Relaxed structures from a DFT study of these cases:
- solid Os(C7H8)(C6H8) (C7H8 has SMILES Cc1ccccc1, C6H8 has SMILES C1=CCCC=C1); molecular crystal, 2 formula units per primitive cell, hypothetical packing copied from the Ru analogue
- gaseous Os(C7H8)(C6H8) (C7H8 has SMILES Cc1ccccc1, C6H8 has SMILES C1=CCCC=C1); 2 formula units per primitive cell, hypothetical packing copied from the Ru analogue

They can include metastable forms, forms that only their symmetry keeps from distorting, and reference structures, such as a clean host or a free molecule. Many lattices were held, and may come from another functional.

The crystal (Os(C7H8)(C6H8)), relaxed in rev-vdW-DF2 with the lattice free:
{"group": "P-1", "cell": {"a": 7.633, "b": 8.289, "c": 8.507, "alpha": 90.44, "beta": 109.14, "gamma": 92.29}, "sites": [["C", "2i", 0.01, 0.4401, 0.7992], ["C", "2i", 0.0134, 0.8015, 0.3795], ["C", "2i", 0.0752, 0.2881, 0.7709], ["C", "2i", 0.1453, 0.4937, 0.326], ["C", "2i", 0.1693, 0.737, 0.5032], ["C", "2i", 0.2172, 0.3352, 0.2933], ["C", "2i", 0.2279, 0.5798, 0.4795], ["C", "2i", 0.2439, 0.9401, 0.1044], ["C", "2i", 0.2653, 0.8857, 0.9405], ["C", "2i", 0.3888, 0.7396, 0.9683], ["C", "2i", 0.4042, 0.949, 0.2547], ["C", "2i", 0.4358, 0.6859, 0.1481], ["C", "2i", 0.4898, 0.1931, 0.72], ["H", "2i", 0.0322, 0.078, 0.605], ["H", "2i", 0.0758, 0.5066, 0.9165], ["H", "2i", 0.1259, 0.8543, 0.8515], ["H", "2i", 0.1441, 0.0347, 0.0921], ["H", "2i", 0.1475, 0.2339, 0.3367], ["H", "2i", 0.1881, 0.2356, 0.869], ["H", "2i", 0.1907, 0.3155, 0.1593], ["H", "2i", 0.2418, 0.8067, 0.6171], ["H", "2i", 0.3189, 0.6383, 0.883], ["H", "2i", 0.324, 0.9862, 0.8853], ["H", "2i", 0.3469, 0.5303, 0.5741], ["H", "2i", 0.3674, 0.3304, 0.3589], ["H", "2i", 0.3713, 0.2087, 0.6075], ["H", "2i", 0.4362, 0.0468, 0.3483], ["H", "2i", 0.4818, 0.2298, 0.0599], ["H", "2i", 0.4974, 0.5672, 0.1717], ["Os", "2i", 0.2293, 0.7408, 0.2647]]}

A free molecule (13 C, 16 H and 1 Os atoms), relaxed in rev-vdW-DF2:
30
pbc="F F F"
H -0.37 3.008 -2.671
H -0.803 1.307 -2.979
H 0.857 1.729 -2.488
H 2.316 -1.193 -1.493
H 1.851 -2.887 -1.292
H 2.487 -2.786 0.95
H 2.946 -1.091 0.736
H -0.098 -1.323 -2.058
H 1.19 -1.122 2.491
H -1.736 -2.399 -0.432
H -1.03 -2.284 2.058
H -1.556 1.335 2.922
H -3.221 0.779 1.102
H 0.757 2.064 2.29
H -2.618 1.15 -1.313
H 1.39 2.373 -0.126
C -0.205 1.97 -2.337
C 1.698 -1.871 -0.882
C 2.117 -1.804 0.598
C 0.235 -1.467 -1.022
C 0.935 -1.358 1.45
C -0.749 -2.041 -0.125
C -0.358 -1.98 1.251
C -1.302 1.5 1.874
C -2.233 1.166 0.843
C 0.004 1.916 1.513
C -1.9 1.398 -0.529
C 0.375 2.075 0.14
C -0.588 1.817 -0.892
Os -0.391 0.015 0.422
